Relaxed crystal structures

Ag2AlBO4 (I-4), relaxed in r2SCAN:
{"group": "I-4", "cell": {"a": 4.837, "c": 7.427}, "sites": [["Ag", "2a", 0, 0, 0], ["Ag", "2c", 0, 0.5, 0.25], ["Al", "2b", 0, 0, 0.5], ["B", "2d", 0, 0.5, 0.75], ["O", "8g", 0.1141, 0.2762, 0.6354]]}

AgBSe2 (I-42d), relaxed in r2SCAN:
{"group": "I-42d", "cell": {"a": 5.79, "c": 9.12}, "sites": [["Ag", "4a", 0, 0, 0], ["B", "4b", 0, 0, 0.5], ["Se", "8d", 0.3302, 0.25, 0.125]]}

AgCuB2Se4 (I-4), relaxed in r2SCAN:
{"group": "I-4", "cell": {"a": 5.522, "c": 9.481}, "sites": [["Cu", "2a", 0, 0, 0], ["Ag", "2c", 0, 0.5, 0.25], ["B", "2b", 0, 0, 0.5], ["B", "2d", 0, 0.5, 0.75], ["Se", "8g", 0.3136, 0.2392, 0.1194]]}

AgBe2BTe4 (I-42m), relaxed in r2SCAN:
{"group": "I-42m", "cell": {"a": 5.861, "c": 10.926}, "sites": [["Ag", "2a", 0, 0, 0], ["B", "2b", 0, 0, 0.5], ["Be", "4d", 0, 0.5, 0.25], ["Te", "8i", 0.2809, 0.2809, 0.1282]]}

CuAuB2Se4 (I-4), relaxed in r2SCAN:
{"group": "I-4", "cell": {"a": 5.464, "c": 9.635}, "sites": [["Cu", "2a", 0, 0, 0], ["Au", "2c", 0, 0.5, 0.25], ["B", "2b", 0, 0, 0.5], ["B", "2d", 0, 0.5, 0.75], ["Se", "8g", 0.311, 0.2393, 0.1195]]}

Ag2AlBTe4 (I-4), relaxed in r2SCAN:
{"group": "I-4", "cell": {"a": 6.224, "c": 11.348}, "sites": [["Ag", "2a", 0, 0, 0], ["Ag", "2c", 0, 0.5, 0.25], ["Al", "2b", 0, 0, 0.5], ["B", "2d", 0, 0.5, 0.75], ["Te", "8g", 0.2064, 0.2766, 0.6349]]}

AgBSe2 (Pna21), relaxed in r2SCAN:
{"group": "Pna2_1", "cell": {"a": 6.217, "b": 8.017, "c": 6.213}, "sites": [["B", "4a", 0.0522, 0.1249, 0], ["Ag", "4a", 0.4217, 0.1178, 0.505], ["Se", "4a", 0.032, 0.0908, 0.3388], ["Se", "4a", 0.3784, 0.1635, 0.9179]]}

AgCuB2Se4 (P2221), relaxed in r2SCAN:
{"group": "P222_1", "cell": {"a": 5.536, "b": 9.477, "c": 5.515}, "sites": [["Cu", "2c", 0, 0.1214, 0.25], ["Ag", "2d", 0.5, 0.3733, 0.25], ["B", "2c", 0, 0.6289, 0.25], ["B", "2d", 0.5, 0.8784, 0.25], ["Se", "2a", 0.3049, 0, 0], ["Se", "2b", 0.1756, 0.5, 0], ["Se", "4e", 0.242, 0.7588, 0.4366]]}

Cu2AlBTe4 (I-4), relaxed in r2SCAN:
{"group": "I-4", "cell": {"a": 5.85, "c": 11.445}, "sites": [["Cu", "2a", 0, 0, 0], ["Cu", "2c", 0, 0.5, 0.25], ["Al", "2b", 0, 0, 0.5], ["B", "2d", 0, 0.5, 0.75], ["Te", "8g", 0.2353, 0.2768, 0.6346]]}

AgCuB2Se4 (P2221), relaxed in r2SCAN:
{"group": "P222_1", "cell": {"a": 11.09, "b": 5.486, "c": 9.484}, "sites": [["Cu", "4e", 0.8749, 0.7476, 0.8737], ["Ag", "4e", 0.3785, 0.7561, 0.8804], ["B", "4e", 0.8855, 0.7466, 0.3766], ["B", "4e", 0.3622, 0.7527, 0.3726], ["Se", "2a", 0.017, 0, 0], ["Se", "2a", 0.55, 0, 0], ["Se", "2b", 0.7315, 0.5, 0], ["Se", "2b", 0.2076, 0.5, 0], ["Se", "2c", 0, 0.5433, 0.25], ["Se", "2d", 0.5, 0.5837, 0.25], ["Se", "4e", 0.2369, 0.0614, 0.751]]}

AgCuB2Se4 (P2221), relaxed in r2SCAN:
{"group": "P222_1", "cell": {"a": 16.65, "b": 9.475, "c": 5.485}, "sites": [["Cu", "2c", 0, 0.1305, 0.25], ["Cu", "4e", 0.1619, 0.3737, 0.2493], ["Ag", "4e", 0.3302, 0.1196, 0.2507], ["Ag", "2d", 0.5, 0.3897, 0.25], ["B", "2c", 0, 0.6217, 0.25], ["B", "4e", 0.1552, 0.8749, 0.2521], ["B", "4e", 0.3206, 0.6257, 0.2477], ["B", "2d", 0.5, 0.8701, 0.25], ["Se", "2a", 0.0911, 0, 0], ["Se", "2a", 0.4426, 0, 0], ["Se", "2a", 0.7841, 0, 0], ["Se", "2b", 0.0658, 0.5, 0], ["Se", "2b", 0.3801, 0.5, 0], ["Se", "2b", 0.7427, 0.5, 0], ["Se", "4e", 0.0786, 0.7461, 0.4521], ["Se", "4e", 0.412, 0.744, 0.4221], ["Se", "4e", 0.7623, 0.7509, 0.4387]]}
